Relaxed structures: AgIn2AsS2

In AgIn2AsS2, one As atom in 5 was replaced by Se or Te. All runs used one cell of 30 atoms, in which the atoms and the lattice relaxed.

Se substituting for As in AgIn2AsS2 (I-4m2), 1 in 5, relaxed in r2SCAN (VASP):
{"group": "I-4", "cell": {"a": 9.38, "c": 17.864}, "sites": [["Ag", "2a", 0, 0, 0], ["Ag", "8g", 0.1024, 0.7015, 0.4959], ["As", "8g", 0.1022, 0.1997, 0.2507], ["In", "4e", 0, 0, 0.3382], ["In", "8g", 0.0977, 0.7007, 0.1622], ["In", "8g", 0.1023, 0.7073, 0.8426], ["S", "4f", 0, 0.5, 0.0834], ["S", "8g", 0.0944, 0.2025, 0.5826], ["S", "8g", 0.1028, 0.2008, 0.9181], ["Se", "2d", 0, 0.5, 0.75]]}

Se substituting for As in AgIn2AsS2 (I-4m2), 1 in 5, relaxed in PBEsol (VASP):
{"group": "I-4", "cell": {"a": 9.333, "c": 17.603}, "sites": [["Ag", "2a", 0, 0, 0], ["Ag", "8g", 0.1025, 0.7012, 0.4959], ["As", "8g", 0.1025, 0.2, 0.251], ["In", "4e", 0, 0, 0.3394], ["In", "8g", 0.0971, 0.7012, 0.1608], ["In", "8g", 0.1024, 0.7069, 0.8436], ["S", "4f", 0, 0.5, 0.0807], ["S", "8g", 0.0944, 0.2022, 0.5797], ["S", "8g", 0.1024, 0.2008, 0.9209], ["Se", "2d", 0, 0.5, 0.75]]}

Te substituting for As in AgIn2AsS2 (I-4m2), 1 in 5, relaxed in r2SCAN (VASP):
{"group": "I-4", "cell": {"a": 9.451, "c": 17.833}, "sites": [["Ag", "2a", 0, 0, 0], ["Ag", "8g", 0.0971, 0.6977, 0.4985], ["As", "8g", 0.0973, 0.1994, 0.2504], ["In", "4e", 0, 0, 0.3389], ["In", "8g", 0.101, 0.6991, 0.1627], ["In", "8g", 0.1072, 0.7182, 0.847], ["S", "4f", 0, 0.5, 0.0843], ["S", "8g", 0.0992, 0.1987, 0.581], ["S", "8g", 0.1048, 0.1993, 0.9193], ["Te", "2d", 0, 0.5, 0.75]]}

Te substituting for As in AgIn2AsS2 (I-4m2), 1 in 5, relaxed in PBEsol (VASP):
{"group": "I-4", "cell": {"a": 9.401, "c": 17.571}, "sites": [["Ag", "2a", 0, 0, 0], ["Ag", "8g", 0.0982, 0.6984, 0.4981], ["As", "8g", 0.0977, 0.1997, 0.2505], ["In", "4e", 0, 0, 0.34], ["In", "8g", 0.1005, 0.6994, 0.1612], ["In", "8g", 0.1071, 0.7175, 0.8481], ["S", "4f", 0, 0.5, 0.0813], ["S", "8g", 0.0984, 0.1988, 0.5782], ["S", "8g", 0.1046, 0.1994, 0.9221], ["Te", "2d", 0, 0.5, 0.75]]}
